Relaxed structures: Fm-3m NaBr(100) on C2/m Y2Si2O7(110)

6 cells of NaBr(100) on 4 of Y2Si2O7(110), with [03-1] along [001]; the film is strained by +2.9% and −1.3% in the plane and −0.1% along its normal. The learned potential PET-MAD placed the film on the substrate, for up to three pairs of terminations. DFT then relaxed up to 6 Å on each side of the interface, with the rest of the substrate held and the rest of the film rigid, and the same atoms of each slab alone.

The interface (42 Br, 42 Na, 112 O, 32 Si and 32 Y atoms), relaxed in r2SCAN+rVV10:
260
Lattice="-9.4354 0 0 -3.3193 -11.2112 0 0 0 53.76" pbc="T T F"
O -8.428 -8.483 6.729
O -3.711 -8.483 6.729
O -9.128 -2.878 6.729
O -4.41 -2.878 6.729
O -9.917 -10.81 6.99
O -5.199 -10.81 6.99
O -10.616 -5.205 6.99
O -5.899 -5.205 6.99
Y -6.9 -7.087 7.341
Y -2.183 -7.087 7.341
Y -7.6 -1.481 7.341
Y -2.882 -1.481 7.341
Si -9.254 -9.509 7.673
Si -4.537 -9.509 7.673
Si -9.954 -3.903 7.673
Si -5.236 -3.903 7.673
O -10.387 -8.528 8.401
O -5.67 -8.528 8.401
O -6.369 -2.922 8.401
O -1.651 -2.922 8.401
O -8.302 -10.029 8.931
O -3.584 -10.029 8.931
O -9.001 -4.424 8.931
O -4.284 -4.424 8.931
O -7.595 -6.684 9.342
O -2.878 -6.684 9.342
O -8.294 -1.078 9.342
O -3.577 -1.078 9.342
Si -12.492 -11.098 10.05
Si -7.774 -11.098 10.05
Si -8.473 -5.492 10.05
Si -3.756 -5.492 10.05
Y -10.863 -8.12 10.544
Y -6.145 -8.12 10.544
Y -6.844 -2.514 10.544
Y -2.127 -2.514 10.544
O -9.713 -6.18 10.842
O -4.995 -6.18 10.842
O -5.694 -0.574 10.842
O -0.977 -0.574 10.842
O -11.575 -10.192 11.05
O -6.858 -10.192 11.05
O -7.557 -4.586 11.05
O -2.839 -4.586 11.05
O -9.415 -8.848 12.194
O -4.697 -8.848 12.194
O -7.291 -7.194 12.223
O -2.573 -7.194 12.223
O -10.114 -3.242 12.194
O -5.396 -3.242 12.194
O -7.99 -1.589 12.223
O -3.272 -1.589 12.223
Y -10.135 -10.925 12.622
Y -5.417 -10.925 12.622
Y -10.834 -5.319 12.622
Y -6.116 -5.319 12.622
Si -8.49 -7.849 13.095
Si -3.773 -7.849 13.095
Si -9.19 -2.243 13.095
Si -4.472 -2.243 13.095
O -9.415 -6.705 13.803
O -4.697 -6.705 13.803
O -5.396 -1.099 13.803
O -0.678 -1.099 13.803
O -7.776 -8.731 14.27
O -3.058 -8.731 14.27
O -8.475 -3.125 14.27
O -3.757 -3.125 14.27
O -10.855 -10.757 14.736
O -6.137 -10.757 14.736
O -6.836 -5.151 14.736
O -2.119 -5.151 14.736
Si -11.779 -9.613 15.444
Si -7.061 -9.613 15.444
Si -7.76 -4.008 15.444
Si -3.043 -4.008 15.444
Y -10.135 -6.537 15.917
Y -5.417 -6.537 15.917
Y -6.116 -0.932 15.917
Y -1.398 -0.932 15.917
O -8.261 -10.268 16.316
O -3.543 -10.268 16.316
O -10.855 -8.614 16.345
O -6.137 -8.614 16.345
O -8.96 -4.662 16.316
O -4.242 -4.662 16.316
O -6.836 -3.008 16.345
O -2.119 -3.008 16.345
O -8.715 -7.285 17.577
O -3.998 -7.285 17.577
O -6.591 -5.632 17.607
O -1.874 -5.632 17.607
O -9.415 -1.68 17.577
O -4.697 -1.68 17.577
O -7.291 -0.026 17.607
O -2.573 -0.026 17.607
Y -9.435 -9.362 18.005
Y -4.718 -9.362 18.005
Y -10.135 -3.756 18.005
Y -5.417 -3.756 18.005
Si -7.791 -6.286 18.478
Si -3.073 -6.286 18.478
Si -8.49 -0.68 18.478
Si -3.773 -0.68 18.478
O -8.016 -10.748 19.187
O -3.298 -10.748 19.187
O -8.715 -5.142 19.187
O -3.998 -5.142 19.187
O -7.077 -7.168 19.653
O -2.359 -7.168 19.653
O -7.776 -1.563 19.653
O -3.058 -1.563 19.653
O -10.155 -9.194 20.119
O -5.438 -9.194 20.119
O -6.137 -3.588 20.119
O -1.419 -3.588 20.119
Si -11.08 -8.05 20.828
Si -6.362 -8.05 20.828
Si -7.061 -2.445 20.828
Si -2.344 -2.445 20.828
Y -8.736 -10.58 21.3
Y -4.019 -10.58 21.3
Y -9.435 -4.975 21.3
Y -4.718 -4.975 21.3
O -7.562 -8.705 21.699
O -2.844 -8.705 21.699
O -10.155 -7.051 21.728
O -5.438 -7.051 21.728
O -8.261 -3.099 21.699
O -3.543 -3.099 21.699
O -6.137 -1.446 21.728
O -1.419 -1.446 21.728
O -7.991 -5.73 22.786
O -3.234 -5.697 22.787
O -8.709 -0.073 22.877
O -3.996 -0.135 22.869
O -9.891 -9.645 23.043
O -10.584 -4.032 23.037
O -5.136 -9.736 23.101
O -5.799 -4.173 23.137
Y -3.956 -7.751 23.319
Y -8.689 -7.783 23.425
Y -9.379 -2.169 23.353
Y -4.677 -2.206 23.431
Si -7.079 -4.889 23.833
Si -2.313 -4.843 23.83
Si -6.375 -10.454 23.86
Si -11.114 -10.347 23.857
O -7.231 -9.296 24.628
O -12.022 -9.208 24.611
O -7.936 -3.715 24.572
O -10.958 -6.029 24.666
O -3.231 -3.796 24.714
O -6.652 -6.148 24.839
O -2.555 -0.387 24.936
O -7.132 -0.227 24.873
O -4.204 -6.939 25.347
O -9.942 -1.944 25.478
O -9.095 -7.568 25.647
O -5.242 -1.837 25.635
Si -10.282 -6.511 26.092
Si -5.563 -6.387 26.069
Si -1.588 -0.905 26.174
Si -6.369 -0.757 26.229
Y -3.456 -8.714 26.583
Y -8.67 -3.333 26.563
Y -7.751 -8.94 26.707
Y -4.042 -3.305 26.723
O -4.131 -10.847 26.801
O -5.533 -4.971 26.849
O -9.69 -5.223 26.856
O -9.008 -10.702 26.997
O -5.839 -7.718 27.011
O -11.318 -7.307 27.021
O -7.461 -1.577 27.09
O -2.434 -1.861 27.185
Na -8.93 -0.54 28.552
Na -10.569 -6.164 28.962
Na -6.524 -4.701 29.242
Br -6.21 -10.399 29.269
Br -8.076 -7.301 29.303
Br -5.381 -2.106 29.325
Na -9.094 -10.501 29.392
Br -11.86 -9.159 29.409
Br -3.643 -5.173 29.355
Br -9.305 -3.277 29.442
Na -5.192 -7.793 29.454
Na -2.543 -2.021 29.503
Na -5.696 -10.793 32.249
Br -6.798 -4.485 32.237
Br -8.906 -0.632 32.233
Br -8.663 -10.045 32.279
Na -11.494 -9.029 32.32
Br -4.908 -8 32.306
Na -7.819 -7.245 32.305
Br -10.565 -6.237 32.253
Na -3.893 -5.222 32.3
Na -9.631 -3.451 32.349
Br -3.026 -2.433 32.335
Na -6.006 -1.687 32.264
Br -5.66 -10.91 35.227
Na -8.528 -9.976 35.227
Br -11.396 -9.042 35.227
Na -4.83 -8.107 35.227
Br -7.698 -7.173 35.227
Na -10.567 -6.239 35.227
Br -4 -5.305 35.227
Na -6.868 -4.37 35.227
Br -9.737 -3.436 35.227
Na -3.17 -2.502 35.227
Br -6.038 -1.568 35.227
Na -8.907 -0.633 35.227
Na -5.66 -10.91 38.17
Br -8.528 -9.976 38.17
Na -11.396 -9.042 38.17
Br -4.83 -8.107 38.17
Na -7.698 -7.173 38.17
Br -10.567 -6.239 38.17
Na -4 -5.305 38.17
Br -6.868 -4.37 38.17
Na -9.737 -3.436 38.17
Br -3.17 -2.502 38.17
Na -6.038 -1.568 38.17
Br -8.907 -0.633 38.17
Br -5.66 -10.91 41.112
Na -8.528 -9.976 41.112
Br -11.396 -9.042 41.112
Na -4.83 -8.107 41.112
Br -7.698 -7.173 41.112
Na -10.567 -6.239 41.112
Br -4 -5.305 41.112
Na -6.868 -4.37 41.112
Br -9.737 -3.436 41.112
Na -3.17 -2.502 41.112
Br -6.038 -1.568 41.112
Na -8.907 -0.633 41.112
Br -8.526 -9.977 44.04
Br -4.828 -8.109 44.04
Br -10.565 -6.24 44.04
Br -6.867 -4.372 44.04
Br -3.168 -2.503 44.04
Br -8.905 -0.635 44.04
Na -5.646 -10.907 44.076
Na -11.383 -9.039 44.076
Na -7.685 -7.17 44.076
Na -3.986 -5.302 44.076
Na -9.723 -3.433 44.076
Na -6.025 -1.564 44.076
Na -8.521 -9.978 46.931
Na -4.822 -8.109 46.931
Na -10.559 -6.241 46.931
Na -6.861 -4.372 46.931
Na -3.163 -2.504 46.931
Na -8.9 -0.635 46.931
Br -5.654 -10.914 47.059
Br -11.391 -9.046 47.059
Br -7.693 -7.177 47.059
Br -3.994 -5.309 47.059
Br -9.731 -3.44 47.059
Br -6.033 -1.572 47.059

The strained slab of Fm-3m NaBr(100) alone (42 Br and 42 Na atoms), relaxed in r2SCAN+rVV10:
84
Lattice="-9.4354 0 0 -3.3193 -11.2112 0 0 0 32" pbc="T T F"
Br -5.658 -10.9 7.115
Br -11.394 -9.039 7.117
Br -7.692 -7.162 7.116
Br -3.991 -5.299 7.124
Br -9.731 -3.43 7.118
Br -6.032 -1.56 7.111
Na -8.518 -9.972 7.247
Na -4.798 -8.098 7.249
Na -10.548 -6.234 7.245
Na -3.154 -2.489 7.247
Na -8.903 -0.629 7.245
Na -6.852 -4.365 7.254
Na -5.664 -10.912 10.088
Br -8.532 -9.975 10.13
Na -11.402 -9.046 10.087
Br -4.838 -8.111 10.13
Na -7.697 -7.171 10.089
Br -10.562 -6.238 10.13
Na -3.995 -5.311 10.096
Br -6.868 -4.365 10.138
Na -9.738 -3.432 10.093
Br -3.169 -2.502 10.129
Na -6.037 -1.568 10.09
Br -8.908 -0.633 10.129
Br -5.668 -10.905 13.056
Na -8.537 -9.97 13.056
Br -11.405 -9.036 13.056
Na -4.838 -8.102 13.056
Br -7.707 -7.168 13.056
Na -10.575 -6.233 13.056
Br -4.009 -5.299 13.056
Na -6.877 -4.365 13.056
Br -9.746 -3.431 13.056
Na -3.179 -2.496 13.056
Br -6.047 -1.562 13.056
Na -8.916 -0.628 13.056
Na -5.668 -10.905 15.999
Br -8.537 -9.97 15.999
Na -11.405 -9.036 15.999
Br -4.838 -8.102 15.999
Na -7.707 -7.168 15.999
Br -10.575 -6.233 15.999
Na -4.009 -5.299 15.999
Br -6.877 -4.365 15.999
Na -9.746 -3.431 15.999
Br -3.179 -2.496 15.999
Na -6.047 -1.562 15.999
Br -8.916 -0.628 15.999
Br -5.668 -10.905 18.942
Na -8.537 -9.97 18.942
Br -11.405 -9.036 18.942
Na -4.838 -8.102 18.942
Br -7.707 -7.168 18.942
Na -10.575 -6.233 18.942
Br -4.009 -5.299 18.942
Na -6.877 -4.365 18.942
Br -9.746 -3.431 18.942
Na -3.179 -2.496 18.942
Br -6.047 -1.562 18.942
Na -8.916 -0.628 18.942
Na -5.655 -10.902 21.905
Br -8.535 -9.972 21.869
Na -11.392 -9.033 21.905
Br -4.837 -8.103 21.869
Na -7.693 -7.165 21.905
Br -10.574 -6.235 21.869
Na -3.995 -5.296 21.905
Br -6.876 -4.366 21.869
Na -9.732 -3.427 21.905
Br -3.177 -2.498 21.869
Na -6.034 -1.559 21.905
Br -8.914 -0.629 21.869
Na -8.529 -9.972 24.76
Na -4.831 -8.104 24.76
Na -10.568 -6.235 24.76
Na -6.87 -4.367 24.76
Na -3.171 -2.498 24.76
Na -8.909 -0.63 24.76
Br -5.663 -10.909 24.889
Br -11.4 -9.04 24.889
Br -7.702 -7.172 24.889
Br -4.003 -5.303 24.889
Br -9.74 -3.435 24.889
Br -6.042 -1.566 24.889
